Relaxed crystal structures

Ca2Mo3O8 (P-1), relaxed in r2SCAN+U+rVV10:
{"group": "P-1", "cell": {"a": 5.193, "b": 6.379, "c": 6.412, "alpha": 119.58, "beta": 107.69, "gamma": 90.44}, "sites": [["Ca", "2i", 0.1578, 0.7231, 0.4441], ["Mo", "1a", 0, 0, 0], ["Mo", "2i", 0.4925, 0.2627, 0.0076], ["O", "2i", 0.0979, 0.1047, 0.7767], ["O", "2i", 0.0981, 0.6759, 0.7889], ["O", "2i", 0.4246, 0.0931, 0.2064], ["O", "2i", 0.439, 0.5921, 0.2035]]}

MoO3 (P21/c), relaxed in r2SCAN+U+rVV10:
{"group": "P2_1/n", "cell": {"a": 7.317, "b": 7.354, "c": 7.589, "beta": 91.92}, "sites": [["Mo", "4e", 0.2705, 0.0175, 0.2924], ["Mo", "4e", 0.2286, 0.0281, 0.787], ["O", "4e", 0.0016, 0.0451, 0.2001], ["O", "4e", 0.9952, 0.4549, 0.2026], ["O", "4e", 0.2879, 0.2574, 0.3031], ["O", "4e", 0.1945, 0.2562, 0.7181], ["O", "4e", 0.2971, 0.0533, 0.0064], ["O", "4e", 0.2957, 0.4624, 0.9966]]}

MoO3 (P63/m), relaxed in r2SCAN+U+rVV10:
{"group": "P6_3/m", "cell": {"a": 10.592, "c": 3.698}, "sites": [["Mo", "6h", 0.6489, 0.1077, 0.25], ["O", "6h", 0.4208, 0.9205, 0.25], ["O", "6h", 0.7338, 0.0107, 0.25], ["O", "6h", 0.7879, 0.2865, 0.25]]}

Mo2O5F2 (P1), relaxed in r2SCAN+U+rVV10:
{"group": "P1", "cell": {"a": 5.061, "b": 9.03, "c": 11.966, "alpha": 92.83, "beta": 77.35, "gamma": 72.04}, "sites": [["Mo", "1a", 0.582, 0.582, 0.194], ["Mo", "1a", 0.8953, 0.9041, 0.2606], ["Mo", "1a", 0.1994, 0.1819, 0.3876], ["Mo", "1a", 0.4953, 0.501, 0.5202], ["Mo", "1a", 0.7884, 0.7989, 0.5805], ["Mo", "1a", 0.0869, 0.1068, 0.7298], ["Mo", "1a", 0.4107, 0.3962, 0.8348], ["Mo", "1a", 0.7657, 0.7016, 0.8762], ["O", "1a", 0.5424, 0.4072, 0.1833], ["O", "1a", 0.6785, 0.8099, 0.2167], ["O", "1a", 0.1209, 0.0141, 0.3642], ["O", "1a", 0.7267, 0.607, 0.5682], ["O", "1a", 0.3079, 0.2005, 0.7772], ["O", "1a", 0.5059, 0.5677, 0.8264], ["O", "1a", 0.9124, 0.783, 0.9632], ["O", "1a", 0.2179, 0.7146, 0.2581], ["O", "1a", 0.5914, 0.0987, 0.3343], ["O", "1a", 0.8363, 0.3204, 0.4615], ["O", "1a", 0.2197, 0.6812, 0.5182], ["O", "1a", 0.4395, 0.9118, 0.6587], ["O", "1a", 0.7824, 0.273, 0.7235], ["O", "1a", 0.01, 0.4907, 0.8685], ["O", "1a", 0.041, 0.9714, 0.1437], ["O", "1a", 0.7743, 0.8479, 0.444], ["O", "1a", 0.3506, 0.4435, 0.6441], ["O", "1a", 0.8971, 0.7449, 0.7352], ["O", "1a", 0.9477, 0.0349, 0.845], ["O", "1a", 0.4792, 0.3344, 0.9576], ["F", "1a", 0.3197, 0.3961, 0.4213], ["F", "1a", 0.9327, 0.9791, 0.6142], ["F", "1a", 0.9719, 0.5291, 0.1266], ["F", "1a", 0.4081, 0.8535, 0.9082], ["F", "1a", 0.1536, 0.2599, 0.2521], ["F", "1a", 0.6781, 0.5647, 0.3431], ["F", "1a", 0.2596, 0.1579, 0.5433], ["F", "1a", 0.5344, 0.6379, 0.0444]]}

Mo9O23F8 (P1), relaxed in r2SCAN+U+rVV10:
{"group": "P1", "cell": {"a": 7.494, "b": 7.307, "c": 11.22, "alpha": 101.03, "beta": 108.45, "gamma": 90.16}, "sites": [["Mo", "1a", 0.018, 0.982, 0], ["Mo", "1a", 0.5305, 0.9923, 0.0459], ["Mo", "1a", 0.0115, 0.468, 0.9769], ["Mo", "1a", 0.5296, 0.4824, 0.0115], ["Mo", "1a", 0.1946, 0.1348, 0.3565], ["Mo", "1a", 0.7225, 0.1083, 0.4022], ["Mo", "1a", 0.1112, 0.6175, 0.3411], ["Mo", "1a", 0.6278, 0.6026, 0.3662], ["Mo", "1a", 0.3104, -0.0409, 0.6867], ["O", "1a", 0.2334, 0.0215, 0.9771], ["O", "1a", 0.7645, 0.9737, 0.0483], ["O", "1a", 0.2569, 0.451, 0.0346], ["O", "1a", 0.7368, 0.5399, 0.9834], ["O", "1a", 0.9308, 0.2257, -0.0317], ["O", "1a", 0.526, 0.2351, 0.9773], ["O", "1a", 0.0485, 0.757, 1.0385], ["O", "1a", 0.4704, 0.7613, 0.0524], ["O", "1a", 0.4307, 1.0816, 0.3971], ["O", "1a", 0.9157, 0.1584, 0.3505], ["O", "1a", 0.3877, 0.6321, 0.3289], ["O", "1a", 0.9292, 0.5967, 0.4046], ["O", "1a", 0.2253, 0.3833, 0.4036], ["O", "1a", 0.6408, 0.3762, 0.4027], ["O", "1a", 0.1069, 0.8551, 0.3255], ["O", "1a", 0.69, 0.857, 0.3421], ["O", "1a", 0.1267, 1.1071, 0.186], ["O", "1a", 0.5443, 0.1137, 0.1956], ["O", "1a", 0.0177, 0.5006, 0.1851], ["O", "1a", 0.6191, 0.5166, 0.1899], ["O", "1a", 0.8159, 1.1298, 0.5608], ["O", "1a", 0.9642, 0.481, 0.8232], ["O", "1a", 0.4278, 0.8837, 0.8225], ["F", "1a", 0.1963, 0.0998, 0.5337], ["F", "1a", 0.6944, 0.7211, 0.5371], ["F", "1a", 0.8674, -0.1149, 0.8347], ["F", "1a", 0.374, 0.5093, 0.85], ["F", "1a", 0.5221, 0.0625, 0.6697], ["F", "1a", 0.0743, 0.8475, 0.6485], ["F", "1a", 0.3147, 0.7553, 0.549], ["F", "1a", 0.2299, 0.1693, 0.7636]]}

MoSiO5 (P4/n), relaxed in r2SCAN+U+rVV10:
{"group": "P4/n", "origin": 2, "cell": {"a": 6.247, "c": 4.219}, "sites": [["Mo", "2c", 0.25, 0.25, 0.1923], ["Si", "2b", 0.25, 0.75, 0.5], ["O", "2c", 0.25, 0.25, 0.7896], ["O", "8g", 0.294, 0.5429, 0.2789]]}

MoO3 (P4/ncc), relaxed in r2SCAN+U+rVV10:
{"group": "P4/ncc", "origin": 2, "cell": {"a": 5.115, "c": 8.162}, "sites": [["Mo", "4c", 0.25, 0.25, 0.2943], ["O", "4c", 0.25, 0.25, 0.0028], ["O", "8f", 0.0577, 0.9423, 0.25]]}

Mo9O23F8 (P1), relaxed in r2SCAN+U+rVV10:
{"group": "P1", "cell": {"a": 7.508, "b": 7.205, "c": 11.271, "alpha": 101.13, "beta": 107.69, "gamma": 90.32}, "sites": [["Mo", "1a", 0.018, 0.982, 0], ["Mo", "1a", 0.5361, 1.0165, 0.0431], ["Mo", "1a", 0.0047, 0.4706, 0.9702], ["Mo", "1a", 0.4977, 0.5018, 0.9688], ["Mo", "1a", 0.1968, 0.1273, 0.355], ["Mo", "1a", 0.7229, 0.1166, 0.4009], ["Mo", "1a", 0.1081, 0.6094, 0.3399], ["Mo", "1a", 0.6262, 0.6133, 0.3703], ["Mo", "1a", 0.3023, 0.9583, 0.6825], ["O", "1a", 0.2314, 0.0181, 0.9766], ["O", "1a", 0.7696, 0.9755, 0.0544], ["O", "1a", 0.2527, 0.4514, 0.0155], ["O", "1a", 0.7387, 0.5328, 0.983], ["O", "1a", 0.9317, 0.2227, 0.9695], ["O", "1a", 0.5188, 0.2312, 0.975], ["O", "1a", 0.0466, 0.7511, 0.0393], ["O", "1a", 0.4657, 0.7575, 0.0326], ["O", "1a", 0.4312, 0.0758, 0.3968], ["O", "1a", 0.9127, 0.162, 0.3469], ["O", "1a", 0.3877, 0.6372, 0.3281], ["O", "1a", 0.9227, 0.5907, 0.4008], ["O", "1a", 0.2262, 0.3823, 0.4033], ["O", "1a", 0.6356, 0.3779, 0.4023], ["O", "1a", 0.1037, 0.8535, 0.3251], ["O", "1a", 0.6931, 0.8549, 0.3421], ["O", "1a", 0.1323, 0.1045, 0.1869], ["O", "1a", 0.5414, 0.1101, 0.1957], ["O", "1a", 0.0247, 0.4933, 0.1851], ["O", "1a", 0.3945, 0.4892, 0.8137], ["O", "1a", 0.8158, 0.1343, 0.5575], ["O", "1a", 0.9495, 0.4758, 0.8162], ["O", "1a", 0.4253, 0.8818, 0.8141], ["F", "1a", 0.1871, 0.1012, 0.5308], ["F", "1a", 0.6865, 0.7248, 0.5397], ["F", "1a", 0.8691, 0.8774, 0.8373], ["F", "1a", 0.621, 0.5138, 0.1955], ["F", "1a", 0.5092, 0.0752, 0.666], ["F", "1a", 0.0707, 0.8352, 0.6452], ["F", "1a", 0.3116, 0.7552, 0.5443], ["F", "1a", 0.2108, 0.1627, 0.7613]]}

Mo9O23F8 (P1), relaxed in r2SCAN+U+rVV10:
{"group": "P1", "cell": {"a": 7.176, "b": 7.499, "c": 11.519, "alpha": 102.25, "beta": 107.21, "gamma": 90.05}, "sites": [["Mo", "1a", 0.005, 0.971, 0.9825], ["Mo", "1a", 0.5416, 0.0753, 0.06], ["Mo", "1a", 0.0109, 0.4788, 0.983], ["Mo", "1a", 0.5063, 0.5608, 0.9976], ["Mo", "1a", 0.2025, 0.1914, 0.3808], ["Mo", "1a", 0.72, 0.1214, 0.4122], ["Mo", "1a", 0.1892, 0.6754, 0.3477], ["Mo", "1a", 0.721, 0.626, 0.4019], ["Mo", "1a", 0.3422, 0.9998, 0.6988], ["O", "1a", 0.2667, 0.0403, 0.9928], ["O", "1a", 0.7828, 1.0009, 0.0476], ["O", "1a", 0.2868, 0.4872, 0.0425], ["O", "1a", 0.7708, 0.5558, 1.0102], ["O", "1a", 0.9704, 0.2454, 0.9863], ["O", "1a", 0.5538, 0.2743, 1.0042], ["O", "1a", 0.0706, 0.771, 0.04], ["O", "1a", 0.5052, 0.7985, 0.0615], ["O", "1a", 0.4552, 0.1112, 0.4123], ["O", "1a", 0.9436, 0.2017, 0.3637], ["O", "1a", 0.4426, 0.6768, 0.3499], ["O", "1a", 0.9806, 0.6336, 0.4235], ["O", "1a", 0.2681, 0.4218, 0.4177], ["O", "1a", 0.6808, 0.4152, 0.4298], ["O", "1a", 0.1305, 0.8958, 0.3319], ["O", "1a", 0.7382, 0.8881, 0.3587], ["O", "1a", 0.8961, 0.8896, 0.8308], ["O", "1a", 0.5784, 0.1543, 0.2181], ["O", "1a", 0.0762, 0.5416, 0.2054], ["O", "1a", 0.4082, 0.544, 0.8446], ["O", "1a", 0.8355, 0.1614, 0.5648], ["O", "1a", 0.9677, 0.4755, 0.8319], ["O", "1a", 0.4544, 0.9095, 0.8196], ["F", "1a", 0.2196, 0.1507, 0.5459], ["F", "1a", 0.731, 0.7637, 0.5557], ["F", "1a", 0.1661, 0.1495, 0.2093], ["F", "1a", 0.6719, 0.5461, 0.226], ["F", "1a", 0.5569, 0.1161, 0.6849], ["F", "1a", 0.0926, 0.8945, 0.6494], ["F", "1a", 0.3529, 0.8119, 0.5563], ["F", "1a", 0.256, 0.2022, 0.7794]]}

Mo9O23F8 (Pc), relaxed in r2SCAN+U+rVV10:
{"group": "Pc", "cell": {"a": 34.929, "b": 5.47, "c": 5.525, "beta": 90.04}, "sites": [["Mo", "2a", 0, 0.2424, 0.04], ["Mo", "2a", 0.104, 0.2569, 0.8727], ["Mo", "2a", 0.2236, 0.2425, 0.374], ["Mo", "2a", 0.3274, 0.2422, 0.5467], ["Mo", "2a", 0.4479, 0.2578, 0.0468], ["Mo", "2a", 0.5513, 0.258, 0.8713], ["Mo", "2a", 0.6729, 0.2413, 0.3722], ["Mo", "2a", 0.7759, 0.2578, 0.5404], ["Mo", "2a", 0.879, 0.2581, 0.3598], ["O", "2a", -0.0016, -0.0315, 0.1947], ["O", "2a", 1.0016, 0.4534, 0.2703], ["O", "2a", 0.1036, 0.9566, 0.1447], ["O", "2a", 0.1045, 0.4703, 0.2157], ["O", "2a", 0.2205, 1.0263, 0.7122], ["O", "2a", 0.2267, 0.5392, 0.6505], ["O", "2a", 0.3308, -0.0284, 0.7053], ["O", "2a", 0.324, 0.4568, 0.7734], ["O", "2a", 0.4519, 0.0413, 0.2715], ["O", "2a", 0.4439, 0.5268, 0.2073], ["O", "2a", 0.547, 0.9555, 0.1442], ["O", "2a", 0.5556, 0.4716, 0.2132], ["O", "2a", 0.6671, 1.0248, 0.7098], ["O", "2a", 0.6788, 0.541, 0.65], ["O", "2a", 0.7817, 0.0485, 0.7717], ["O", "2a", 0.77, 0.5304, 0.6956], ["O", "2a", 0.8742, 0.9609, 0.6378], ["O", "2a", 0.8838, 0.4752, 0.6967], ["O", "2a", 0.052, 0.2449, -0.0449], ["O", "2a", 0.2756, 0.2233, 0.4596], ["O", "2a", 0.4996, 0.2843, -0.0403], ["O", "2a", 0.7243, 0.1962, 0.4629], ["O", "2a", 0.8274, 0.2947, 0.4476], ["F", "2a", 0.949, 0.2758, -0.0478], ["F", "2a", 0.1551, 0.2347, -0.0383], ["F", "2a", 0.1727, 0.2791, 0.4602], ["F", "2a", 0.3782, 0.2861, 0.4599], ["F", "2a", 0.3971, 0.2107, -0.0399], ["F", "2a", 0.6019, 0.2055, -0.0418], ["F", "2a", 0.6226, 0.3027, 0.4584], ["F", "2a", 0.9297, 0.2075, 0.445]]}

Mo9O23F8 (Cm), relaxed in r2SCAN+U+rVV10:
{"group": "Cm", "cell": {"a": 5.59, "b": 5.53, "c": 34.548, "beta": 89.99}, "sites": [["Mo", "2a", 0.916, 0, 0], ["Mo", "2a", 0.5836, 0, 0.1185], ["Mo", "2a", 0.0834, 0, 0.2365], ["Mo", "2a", 0.583, 0, 0.3545], ["Mo", "2a", 0.4179, 0, 0.4599], ["Mo", "2a", 0.5819, 0, 0.5654], ["Mo", "2a", 0.4175, 0, 0.671], ["Mo", "2a", 0.5815, 0, 0.7766], ["Mo", "2a", 0.4164, 0, 0.882], ["O", "4b", 0.7268, 0.2439, 0], ["O", "4b", 0.7728, 0.2438, 0.1185], ["O", "4b", 0.2724, 0.244, 0.2365], ["O", "4b", 0.7741, 0.2439, 0.3545], ["O", "4b", 0.2243, 0.2438, 0.4599], ["O", "4b", 0.7755, 0.2438, 0.5655], ["O", "4b", 0.2239, 0.2438, 0.671], ["O", "4b", 0.7751, 0.2438, 0.7766], ["O", "4b", 0.2253, 0.2439, 0.882], ["O", "2a", 0.4999, 0, 0.4071], ["O", "2a", 0.4998, 0, 0.5127], ["O", "2a", 0.4997, 0, 0.6182], ["O", "2a", 0.4996, 0, 0.7238], ["O", "2a", 0.4995, 0, 0.8294], ["F", "2a", 0.0053, 0, 0.9484], ["F", "2a", 0.0037, 0, 0.0517], ["F", "2a", 0.4958, 0, 0.0668], ["F", "2a", 0.4942, 0, 0.1701], ["F", "2a", -0.0057, 0, 0.1849], ["F", "2a", -0.0057, 0, 0.2881], ["F", "2a", 0.4939, 0, 0.3027], ["F", "2a", 0.5055, 0, 0.9338]]}
